Relaxed structures from a DFT study of Co on Ge's site at the 90° Shockley partial in Ge (Fd-3m)

They can include metastable forms and reference structures, such as a clean host or a free molecule. Learned potentials proposed many of the starting structures, and made any amorphous part.

The defect in the dipole's cell (CoGe575, net moment 1 μB), relaxed in r2SCAN:
576
Lattice="19.6782 -19.7375 0.0104 21.9969 19.7375 -0.0297 0 0 16.0607" pbc="T T T"
Ge 20.495 -16.86 0.024
Ge 22.779 -16.023 0.02
Ge 15.709 -13.597 0.021
Ge 22.687 -13.564 0.013
Ge 18.032 -12.759 0.019
Ge 24.968 -12.697 0.008
Ge 11.007 -10.303 0.019
Ge 18.01 -10.284 0.012
Ge 24.942 -10.255 0.003
Ge 20.334 -9.46 0.008
Ge 20.371 -6.992 0.007
Ge 15.731 -6.161 0.003
Ge 22.697 -6.166 0
Ge 29.571 -6.198 0.004
Ge 8.613 -6.146 0.013
Ge 29.603 -3.76 0
Ge 8.529 -3.669 0.003
Ge 15.835 -3.69 0.004
Ge 22.809 -3.701 0
Ge 3.826 -2.879 0.027
Ge 18.208 -2.878 0
Ge 18.529 -0.424 0.008
Ge 38.213 -0.443 0.022
Ge 1.118 0.411 0.043
Ge 35.467 2.762 0.029
Ge 7.673 2.919 -0.001
Ge 21.158 2.874 -0.002
Ge 14.36 3.023 0.016
Ge 30.639 3.569 0.034
Ge 23.506 3.701 -0.005
Ge 37.785 3.66 0.01
Ge 16.663 3.769 0.001
Ge 30.655 6.074 0.013
Ge 16.723 6.208 0.005
Ge 23.613 6.164 -0.003
Ge 33 6.928 -0.004
Ge 19.027 7.016 -0.002
Ge 25.956 6.972 -0.002
Ge 25.984 9.443 -0.001
Ge 12.159 9.468 -0.016
Ge 19.045 9.468 0.004
Ge 14.458 10.271 0.023
Ge 21.351 10.286 -0.005
Ge 28.318 10.257 0.011
Ge 21.311 12.745 -0.002
Ge 28.291 12.736 -0.001
Ge 16.695 13.582 0.017
Ge 23.618 13.564 -0.006
Ge 23.517 16.025 -0.003
Ge 18.871 16.843 0.008
Ge 36.255 -3.692 0.056
Ge 31.895 -2.981 0.111
Ge 3.487 -0.416 0.089
Ge 35.816 0.258 0.078
Ge 7.95 0.449 0.077
Ge 14.427 12.708 0.058
Ge 13.928 0.644 0.275
Ge 32.683 -0.699 0.532
Ge 11.606 0.651 1.307
Ge 11.043 3.004 1.843
Ge 12.198 -6.086 1.946
Ge 12.234 -3.579 1.878
Ge 28.921 -0.466 1.932
Co 34.585 -0.457 1.867
Ge 24.359 0.404 1.927
Ge 8.719 7.074 1.938
Ge 17.029 -16.873 2.033
Ge 19.326 -16.026 2.031
Ge 19.223 -13.566 2.023
Ge 26.124 -13.523 2
Ge 14.498 -12.802 2.028
Ge 21.528 -12.738 2.018
Ge 14.502 -10.303 2.015
Ge 21.497 -10.277 2.013
Ge 28.382 -10.238 1.979
Ge 16.837 -9.467 2.022
Ge 30.698 -9.473 1.999
Ge 9.839 -9.441 2.028
Ge 23.802 -9.441 2.011
Ge 16.875 -6.985 2.023
Ge 23.835 -6.986 2.008
Ge 30.695 -7.048 2.003
Ge 9.844 -6.93 2.015
Ge 19.22 -6.171 2.016
Ge 26.148 -6.168 1.996
Ge 5.032 -3.689 2.04
Ge 19.331 -3.701 2.019
Ge 26.247 -3.713 1.996
Ge 21.68 -2.873 2.004
Ge 28.566 -2.918 2.025
Ge 7.354 -2.828 2.047
Ge 14.678 -2.816 1.988
Ge 35.159 -2.698 2.045
Ge 21.982 -0.417 1.985
Ge 17.494 0.425 2.036
Ge 39.345 0.398 2.01
Ge 4.262 2.887 2.02
Ge 17.722 2.884 2.013
Ge 24.668 2.859 1.988
Ge 34.185 3.538 2.028
Ge 27.064 3.64 1.98
Ge 20.043 3.71 2.007
Ge 6.509 3.77 1.983
Ge 13.273 3.901 1.996
Ge 27.134 6.123 1.992
Ge 34.158 6.053 2.007
Ge 20.147 6.17 2.005
Ge 13.3 6.308 2.009
Ge 29.497 6.914 2.034
Ge 15.609 7.042 2.012
Ge 22.468 6.996 2.003
Ge 29.509 9.42 2.015
Ge 15.61 9.473 2.023
Ge 22.5 9.459 2.006
Ge 17.9 10.298 2.008
Ge 24.823 10.279 2.003
Ge 17.855 12.749 2.01
Ge 24.794 12.747 2.005
Ge 20.151 13.562 2.007
Ge 27.116 13.579 2.007
Ge 20.039 16.012 2.007
Ge 22.325 16.845 2.001
Ge 22.001 19.306 2.008
Ge 32.983 -6.224 2.096
Ge 32.965 -3.783 2.143
Ge 15.18 -0.383 2.085
Ge 4.664 0.434 2.094
Ge 31.75 2.731 2.098
Ge 7.08 -0.357 2.2
Ge 31.286 0.278 2.368
Ge 11.742 -0.356 3.61
Ge 35.797 0.216 3.73
Ge 11.13 -2.765 3.912
Ge 27.725 0.371 3.895
Ge 9.888 3.856 3.864
Ge 9.873 6.281 3.922
Ge 20.504 -16.855 4.038
Ge 22.786 -16.015 4.036
Ge 15.716 -13.606 4.028
Ge 22.684 -13.562 4.026
Ge 18.036 -12.764 4.029
Ge 24.974 -12.73 4.018
Ge 11.004 -10.305 4.034
Ge 18.015 -10.291 4.024
Ge 24.936 -10.285 4.014
Ge 20.337 -9.465 4.02
Ge 27.231 -9.466 3.995
Ge 13.333 -9.434 4.012
Ge 20.376 -6.999 4.018
Ge 27.233 -7.039 4.004
Ge 13.35 -6.927 3.989
Ge 29.544 -6.306 4.009
Ge 22.697 -6.166 4.013
Ge 8.683 -6.058 4.034
Ge 15.712 -6.133 4.027
Ge 29.564 -3.904 4.023
Ge 22.807 -3.706 4.007
Ge 36.29 -3.713 3.991
Ge 15.79 -3.649 4.035
Ge 8.669 -3.535 4.027
Ge 3.799 -2.887 4.038
Ge 18.184 -2.863 4.027
Ge 25.132 -2.884 3.998
Ge 3.468 -0.423 4.043
Ge 25.394 -0.429 3.962
Ge 38.206 -0.437 4
Ge 1.137 0.418 4.022
Ge 20.88 0.418 4.025
Ge 35.488 2.726 3.989
Ge 28.183 2.808 4.021
Ge 14.295 2.911 3.981
Ge 21.17 2.875 4.009
Ge 7.621 3.018 4.017
Ge 16.608 3.715 4.015
Ge 23.521 3.698 3.995
Ge 37.79 3.653 3.999
Ge 16.7 6.171 4.018
Ge 23.625 6.167 4.003
Ge 32.996 6.924 4.017
Ge 19.008 6.993 4.01
Ge 25.971 6.977 3.997
Ge 12.161 7.079 4.012
Ge 19.035 9.448 4.01
Ge 12.154 9.5 4.017
Ge 26.004 9.458 4.004
Ge 14.467 10.261 4.036
Ge 21.341 10.273 4.014
Ge 28.342 10.292 4.013
Ge 21.304 12.731 4.014
Ge 28.338 12.79 4.008
Ge 16.712 13.569 4.016
Ge 23.608 13.554 4.011
Ge 23.499 16.013 4.008
Ge 18.893 16.845 4.018
Ge 18.506 -0.408 4.082
Ge 14.036 0.448 4.064
Ge 30.627 3.553 4.123
Ge 30.649 6.064 4.073
Ge 14.449 12.689 4.064
Ge 31.794 -3.016 4.176
Ge 8.047 0.629 4.303
Ge 31.277 -0.662 4.711
Ge 10.358 0.64 5.344
Ge 28.944 -0.634 5.737
Ge 34.962 -0.428 5.933
Ge 10.922 2.982 5.872
Ge 17.016 -16.871 6.043
Ge 19.318 -16.033 6.045
Ge 19.219 -13.57 6.039
Ge 26.121 -13.51 6.04
Ge 14.548 -12.751 6.032
Ge 21.525 -12.745 6.036
Ge 14.524 -10.27 6.017
Ge 21.49 -10.285 6.031
Ge 28.385 -10.255 5.998
Ge 16.856 -9.452 6.028
Ge 23.794 -9.457 6.021
Ge 30.687 -9.456 6.034
Ge 9.836 -9.444 6.04
Ge 16.89 -6.98 6.023
Ge 23.817 -7.007 6.022
Ge 30.685 -7.034 6.04
Ge 9.842 -6.939 6.039
Ge 19.231 -6.168 6.023
Ge 26.123 -6.201 6.012
Ge 12.191 -6.093 6.012
Ge 26.185 -3.763 6.015
Ge 5.014 -3.711 6.034
Ge 19.345 -3.704 6.021
Ge 12.22 -3.589 5.987
Ge 28.487 -3.011 5.998
Ge 21.692 -2.872 6.015
Ge 35.191 -2.905 6.031
Ge 7.317 -2.823 6.024
Ge 22 -0.418 6.021
Ge 24.34 0.42 5.989
Ge 39.381 0.407 5.983
Ge 4.266 2.899 6.034
Ge 17.708 2.877 6.025
Ge 24.644 2.875 6.012
Ge 34.322 3.641 6.013
Ge 13.233 3.746 5.997
Ge 20.039 3.702 6.014
Ge 27.018 3.681 6.005
Ge 6.519 3.792 6.046
Ge 34.23 6.123 6.012
Ge 13.268 6.193 6.004
Ge 20.145 6.166 6.017
Ge 27.114 6.152 6.015
Ge 8.732 7.048 5.957
Ge 15.575 6.996 6.025
Ge 22.471 6.984 6.012
Ge 29.469 6.955 6.044
Ge 15.594 9.44 6.039
Ge 22.5 9.448 6.017
Ge 29.498 9.446 6.028
Ge 17.893 10.266 6.016
Ge 24.823 10.265 6.014
Ge 17.862 12.715 6.01
Ge 24.789 12.733 6.014
Ge 20.151 13.555 6.024
Ge 27.108 13.56 6.015
Ge 20.054 16.01 6.019
Ge 22.338 16.848 6.02
Ge 22.054 19.318 6.011
Ge 32.985 -6.255 6.082
Ge 32.969 -3.832 6.132
Ge 14.633 -2.815 6.067
Ge 6.801 -0.385 6.132
Ge 4.497 0.43 6.076
Ge 17.324 0.43 6.092
Ge 31.995 2.786 6.125
Ge 14.898 -0.346 6.202
Ge 32.666 0.381 6.409
Ge 10.225 -0.39 7.625
Ge 27.942 0.345 7.828
Ge 10.851 -2.803 7.92
Ge 25.521 -0.43 7.945
Ge 36.05 0.376 7.941
Ge 9.888 3.841 7.913
Ge 15.731 -13.57 8.048
Ge 22.692 -13.559 8.043
Ge 18.049 -12.741 8.048
Ge 24.972 -12.694 8.039
Ge 11.007 -10.303 8.046
Ge 18.018 -10.272 8.042
Ge 24.946 -10.25 8.033
Ge 13.343 -9.459 8.026
Ge 20.34 -9.452 8.038
Ge 27.248 -9.432 8.006
Ge 13.376 -6.969 8.003
Ge 20.373 -6.987 8.037
Ge 27.27 -6.991 8.02
Ge 15.73 -6.161 8.033
Ge 22.697 -6.163 8.03
Ge 29.577 -6.188 8.04
Ge 8.611 -6.144 8.044
Ge 36.319 -3.792 8.016
Ge 8.527 -3.668 8.034
Ge 15.835 -3.689 8.033
Ge 22.805 -3.699 8.03
Ge 29.613 -3.742 8.044
Ge 18.207 -2.878 8.029
Ge 25.136 -2.876 8.018
Ge 18.529 -0.423 8.034
Ge 38.352 -0.435 8.014
Ge 20.866 0.42 8.009
Ge 28.21 2.812 7.976
Ge 35.521 2.812 8.038
Ge 7.67 2.917 8.03
Ge 21.156 2.876 8.027
Ge 14.36 3.021 8.045
Ge 23.505 3.702 8.021
Ge 37.824 3.7 8.033
Ge 16.663 3.767 8.03
Ge 30.65 6.082 8.037
Ge 16.723 6.206 8.032
Ge 23.612 6.164 8.026
Ge 9.864 6.263 7.966
Ge 32.999 6.926 8.017
Ge 12.164 7.038 8.007
Ge 19.027 7.015 8.025
Ge 25.954 6.972 8.026
Ge 25.982 9.443 8.028
Ge 12.159 9.459 8.013
Ge 19.045 9.466 8.029
Ge 14.46 10.257 8.05
Ge 21.353 10.281 8.027
Ge 28.316 10.259 8.038
Ge 21.316 12.738 8.029
Ge 28.288 12.738 8.029
Ge 16.723 13.512 8.02
Ge 23.621 13.562 8.026
Ge 23.522 16.022 8.027
Ge 18.896 16.832 8.026
Ge 20.503 -16.856 8.055
Ge 22.784 -16.019 8.051
Ge 3.829 -2.88 8.06
Ge 3.501 -0.415 8.126
Ge 1.144 0.415 8.083
Ge 7.944 0.448 8.11
Ge 30.625 3.579 8.053
Ge 14.434 12.69 8.081
Ge 31.925 -2.983 8.168
Ge 13.928 0.643 8.304
Ge 32.496 -0.64 8.684
Ge 11.606 0.649 9.336
Ge 34.794 -0.633 9.756
Ge 12.235 -3.579 9.908
Ge 11.044 3.001 9.873
Ge 26.121 -13.528 10.031
Ge 21.532 -12.735 10.049
Ge 14.499 -10.302 10.044
Ge 21.499 -10.275 10.043
Ge 28.375 -10.248 10.01
Ge 30.69 -9.493 10.028
Ge 23.803 -9.44 10.041
Ge 30.683 -7.074 10.031
Ge 23.833 -6.986 10.038
Ge 9.844 -6.931 10.045
Ge 19.218 -6.17 10.046
Ge 26.143 -6.168 10.027
Ge 12.198 -6.086 9.976
Ge 19.327 -3.701 10.049
Ge 26.237 -3.714 10.027
Ge 35.222 -3.019 10.045
Ge 21.674 -2.873 10.034
Ge 14.68 -2.816 10.018
Ge 21.97 -0.416 10.014
Ge 28.799 -0.447 9.962
Ge 24.342 0.408 9.957
Ge 39.376 0.417 10.042
Ge 17.722 2.885 10.043
Ge 24.66 2.862 10.017
Ge 34.169 3.527 10.031
Ge 27.053 3.645 10.009
Ge 20.043 3.712 10.038
Ge 6.506 3.767 10.016
Ge 13.273 3.899 10.026
Ge 34.155 6.048 10.025
Ge 27.129 6.127 10.022
Ge 20.145 6.174 10.038
Ge 13.3 6.304 10.039
Ge 15.611 7.035 10.041
Ge 22.468 6.994 10.035
Ge 8.714 7.067 9.968
Ge 29.507 9.425 10.042
Ge 22.499 9.457 10.039
Ge 17.905 10.286 10.041
Ge 24.822 10.278 10.036
Ge 17.864 12.73 10.044
Ge 24.793 12.746 10.039
Ge 20.154 13.556 10.038
Ge 27.115 13.577 10.039
Ge 20.047 16.007 10.035
Ge 22.329 16.845 10.033
Ge 22.02 19.309 10.047
Ge 17.04 -16.857 10.062
Ge 19.335 -16.02 10.063
Ge 19.229 -13.56 10.054
Ge 14.5 -12.8 10.053
Ge 16.837 -9.466 10.052
Ge 9.839 -9.442 10.057
Ge 16.874 -6.985 10.053
Ge 32.972 -6.28 10.124
Ge 5.03 -3.69 10.075
Ge 28.549 -2.911 10.058
Ge 7.353 -2.828 10.081
Ge 15.183 -0.383 10.115
Ge 4.661 0.432 10.137
Ge 17.498 0.425 10.066
Ge 31.707 2.76 10.13
Ge 4.26 2.885 10.054
Ge 29.491 6.922 10.06
Ge 15.613 9.463 10.052
Ge 32.955 -3.858 10.177
Ge 7.078 -0.358 10.237
Ge 31.093 0.348 10.397
Ge 11.744 -0.357 11.64
Ge 11.131 -2.766 11.943
Ge 27.666 0.38 11.95
Ge 35.763 0.354 11.851
Ge 9.888 3.853 11.894
Ge 24.972 -12.732 12.049
Ge 24.934 -10.287 12.045
Ge 27.228 -9.468 12.025
Ge 13.333 -9.435 12.043
Ge 20.375 -6.998 12.048
Ge 27.231 -7.04 12.033
Ge 13.351 -6.928 12.019
Ge 29.541 -6.309 12.034
Ge 22.694 -6.167 12.043
Ge 29.567 -3.905 12.043
Ge 22.8 -3.707 12.037
Ge 25.12 -2.884 12.027
Ge 25.353 -0.426 12.003
Ge 38.168 -0.437 11.98
Ge 35.48 2.82 12.014
Ge 14.296 2.911 12.012
Ge 21.169 2.876 12.042
Ge 7.621 3.016 12.049
Ge 16.609 3.715 12.047
Ge 23.52 3.697 12.03
Ge 37.801 3.68 12.028
Ge 23.625 6.166 12.036
Ge 9.872 6.277 11.952
Ge 32.996 6.917 12.045
Ge 19.007 6.996 12.047
Ge 25.971 6.977 12.031
Ge 12.16 7.072 12.043
Ge 12.152 9.491 12.047
Ge 26.003 9.458 12.037
Ge 21.339 10.274 12.047
Ge 28.343 10.291 12.045
Ge 28.338 12.788 12.04
Ge 23.604 13.555 12.045
Ge 23.493 16.014 12.045
Ge 18.892 16.847 12.039
Ge 20.5 -16.856 12.074
Ge 22.783 -16.016 12.07
Ge 15.721 -13.588 12.057
Ge 22.682 -13.564 12.058
Ge 18.041 -12.755 12.058
Ge 11.005 -10.309 12.061
Ge 18.017 -10.286 12.054
Ge 20.339 -9.463 12.05
Ge 8.683 -6.059 12.065
Ge 15.712 -6.133 12.059
Ge 36.319 -3.763 12.089
Ge 15.79 -3.649 12.066
Ge 8.671 -3.537 12.059
Ge 3.795 -2.888 12.073
Ge 18.184 -2.863 12.059
Ge 3.457 -0.425 12.088
Ge 18.508 -0.408 12.116
Ge 1.119 0.416 12.075
Ge 14.039 0.448 12.094
Ge 20.881 0.418 12.061
Ge 28.162 2.813 12.054
Ge 30.639 6.081 12.101
Ge 16.7 6.171 12.051
Ge 19.031 9.454 12.053
Ge 14.467 10.244 12.066
Ge 14.45 12.664 12.097
Ge 21.3 12.732 12.051
Ge 16.717 13.533 12.062
Ge 31.8 -3.018 12.195
Ge 30.601 3.58 12.159
Ge 8.049 0.628 12.336
Ge 31.231 -0.662 12.679
Ge 10.36 0.64 13.375
Ge 28.927 -0.651 13.75
Ge 10.924 2.983 13.903
Ge 14.523 -10.272 14.05
Ge 28.383 -10.259 14.028
Ge 26.118 -6.207 14.041
Ge 12.192 -6.094 14.043
Ge 26.177 -3.77 14.038
Ge 12.222 -3.589 14.018
Ge 28.477 -3.026 14.02
Ge 21.692 -2.873 14.049
Ge 34.891 -0.418 13.972
Ge 24.337 0.42 14.043
Ge 39.27 0.394 14.032
Ge 24.643 2.874 14.049
Ge 13.234 3.746 14.028
Ge 20.04 3.702 14.047
Ge 27.017 3.68 14.048
Ge 13.268 6.194 14.037
Ge 8.73 7.046 13.986
Ge 22.471 6.985 14.045
Ge 22.5 9.449 14.05
Ge 24.823 10.265 14.046
Ge 24.789 12.733 14.046
Ge 27.108 13.559 14.046
Ge 21.985 19.316 14.049
Ge 16.992 -16.874 14.079
Ge 19.302 -16.042 14.078
Ge 19.21 -13.578 14.072
Ge 26.119 -13.512 14.071
Ge 14.544 -12.753 14.065
Ge 21.517 -12.751 14.067
Ge 21.485 -10.291 14.062
Ge 16.855 -9.453 14.059
Ge 23.789 -9.462 14.052
Ge 30.684 -9.46 14.062
Ge 9.838 -9.448 14.07
Ge 16.889 -6.981 14.055
Ge 23.813 -7.012 14.052
Ge 30.68 -7.04 14.065
Ge 9.844 -6.942 14.068
Ge 32.981 -6.268 14.105
Ge 19.231 -6.169 14.054
Ge 5.014 -3.712 14.066
Ge 19.344 -3.705 14.053
Ge 35.16 -2.889 14.066
Ge 7.317 -2.824 14.055
Ge 14.634 -2.815 14.099
Ge 21.998 -0.419 14.063
Ge 4.498 0.43 14.109
Ge 17.325 0.431 14.125
Ge 31.974 2.798 14.134
Ge 4.266 2.898 14.066
Ge 17.709 2.877 14.057
Ge 34.302 3.648 14.065
Ge 6.518 3.791 14.077
Ge 34.224 6.127 14.05
Ge 20.145 6.166 14.05
Ge 27.115 6.151 14.05
Ge 15.575 6.997 14.059
Ge 29.469 6.956 14.083
Ge 15.592 9.441 14.077
Ge 29.499 9.445 14.061
Ge 17.887 10.278 14.064
Ge 17.848 12.732 14.077
Ge 20.14 13.565 14.056
Ge 20.036 16.023 14.061
Ge 22.324 16.853 14.056
Ge 32.954 -3.851 14.158
Ge 6.802 -0.386 14.165
Ge 14.898 -0.346 14.234
Ge 32.584 0.39 14.367
Ge 10.229 -0.39 15.655
Ge 10.852 -2.804 15.95
Ge 27.993 0.331 15.874
Ge 9.89 3.844 15.943
Ge 27.244 -9.437 16.035
Ge 13.377 -6.97 16.034
Ge 27.266 -7 16.048
Ge 25.143 -2.877 16.048
Ge 25.553 -0.434 15.985
Ge 20.864 0.419 16.047
Ge 28.225 2.803 16.01
Ge 9.865 6.267 15.996
Ge 12.165 7.044 16.038
Ge 13.343 -9.46 16.059
